Relaxed structures: Pm-3m SrMg(100) on Pm-3m Ti3AlN(100)

1 cell of SrMg(100) on 1 of Ti3AlN(100), with [001] along [010]; the film is strained by −1.7% and −1.7% in the plane and +1.8% along its normal. The learned potential PET-MAD placed the film on the substrate, for up to three pairs of terminations. DFT then relaxed up to 6 Å on each side of the interface, with the rest of the substrate held and the rest of the film rigid, and the same atoms of each slab alone.

The interface (3 Al, 3 Mg, 3 N, 3 Sr and 9 Ti atoms), relaxed in r2SCAN+rVV10:
21
Lattice="4.1096 0 0 0 4.1096 0 0 0 35.84" pbc="T T F"
N 2.054 2.054 6.69
Ti 2.051 0 7.026
Ti 4.106 2.057 7.023
Al 4.108 0.002 8.882
Ti 2.052 2.058 8.89
Ti 2.054 0.001 10.939
N 2.051 2.055 10.941
Ti 4.105 2.052 10.938
Ti 2.052 2.053 12.996
Al 4.107 4.109 12.995
Ti 4.107 2.054 14.985
Ti 2.053 4.109 15.001
N 2.052 2.054 15.072
Ti 2.053 2.054 17.074
Al 4.107 4.109 17.07
Mg 2.052 0 19.134
Sr 4.106 2.056 20.795
Mg 2.051 0.002 22.822
Sr 4.106 2.058 24.936
Mg 2.047 4.108 27.057
Sr 4.1 2.055 29.167

The slab of Pm-3m Ti3AlN(100) alone (3 Al, 3 N and 9 Ti atoms), relaxed in r2SCAN+rVV10:
15
Lattice="4.1096 0 0 0 4.1096 0 0 0 24" pbc="T T F"
N 2.054 2.054 6.823
Ti 2.051 0 7.159
Ti 4.106 2.057 7.156
Al 4.108 0.002 9.015
Ti 2.052 2.058 9.023
Ti 2.054 0.001 11.072
N 2.051 2.055 11.074
Ti 4.105 2.052 11.071
Ti 2.052 2.053 13.127
Al 4.107 4.109 13.121
Ti 4.107 2.054 15.13
Ti 2.053 4.108 15.129
N 2.052 2.054 15.186
Al 4.108 4.108 17.149
Ti 2.053 2.054 17.185

The strained slab of Pm-3m SrMg(100) alone (3 Mg and 3 Sr atoms), relaxed in r2SCAN+rVV10:
6
Lattice="4.1096 0 0 0 4.1096 0 0 0 24" pbc="T T F"
Mg 2.05 0.006 6.801
Sr 4.105 2.061 8.899
Mg 2.051 0.006 10.956
Sr 4.106 2.06 13.053
Mg 2.048 0.001 15.174
Sr 4.101 2.057 17.284

The interface (3 Al, 3 Mg, 3 N, 3 Sr and 9 Ti atoms), relaxed in r2SCAN+rVV10:
21
Lattice="4.1096 0 0 0 4.1096 0 0 0 35.84" pbc="T T F"
Ti 2.052 2.057 6.637
Al 0.002 0.002 6.702
N 2.056 2.055 8.644
Ti 2.056 0 8.658
Ti 4.109 2.054 8.655
Al 0.002 0.001 10.715
Ti 2.057 2.056 10.695
Ti 2.056 0.001 12.749
Ti 0.001 2.056 12.749
N 2.056 2.056 12.739
Al 0.001 0.001 14.819
Ti 2.056 2.056 14.785
Ti 2.055 0.002 16.73
Ti 0 2.056 16.73
N 2.055 2.056 16.936
Mg 2.054 2.057 18.999
Sr 4.109 0.002 20.849
Mg 2.054 2.057 22.921
Sr 4.109 0.003 25.016
Mg 2.05 2.053 27.137
Sr 4.103 0 29.247

The slab of Pm-3m Ti3AlN(100) alone (3 Al, 3 N and 9 Ti atoms), relaxed in r2SCAN+rVV10:
15
Lattice="4.1096 0 0 0 4.1096 0 0 0 24" pbc="T T F"
Ti 2.052 2.057 6.825
Al 0.002 0.002 6.889
Ti 2.056 0 8.845
N 2.056 2.055 8.832
Ti 4.109 2.054 8.843
Al 0.002 0.001 10.903
Ti 2.057 2.056 10.883
Ti 2.058 0.002 12.93
Ti 0.002 2.056 12.931
N 2.056 2.057 12.941
Al 0.003 0.001 15.01
Ti 2.058 2.055 14.985
Ti 2.058 0 16.868
Ti 0.004 2.055 16.867
N 2.059 2.055 17.188

The interface (3 Al, 3 Mg, 3 N, 3 Sr and 9 Ti atoms), relaxed in r2SCAN+rVV10:
21
Lattice="4.1096 0 0 0 4.1096 0 0 0 38.4" pbc="T T F"
Ti 2.052 2.057 7.412
Al 0.002 0.002 7.477
Ti 2.056 0 9.433
N 2.056 2.055 9.419
Ti 4.109 2.054 9.43
Al 0.002 0.001 11.49
Ti 2.057 2.056 11.47
Ti 2.056 0.001 13.501
Ti 0.002 2.056 13.502
N 2.057 2.056 13.531
Al 0.001 0.001 15.569
Ti 2.056 2.056 15.568
Ti 2.055 0.001 17.397
Ti 0 2.056 17.397
N 2.055 2.056 17.771
Sr 2.053 2.057 20.341
Mg 4.107 0.003 22.581
Sr 2.052 2.057 24.633
Mg 4.107 0.002 26.704
Sr 2.048 2.054 28.833
Mg 4.103 4.108 30.939

The strained slab of Pm-3m SrMg(100) alone (3 Mg and 3 Sr atoms), relaxed in r2SCAN+rVV10:
6
Lattice="4.1096 0 0 0 4.1096 0 0 0 24" pbc="T T F"
Sr 2.049 2.06 6.814
Mg 4.104 0.005 8.891
Sr 2.05 2.058 10.969
Mg 4.105 0.003 13.043
Sr 2.047 2.054 15.172
Mg 4.101 4.109 17.278
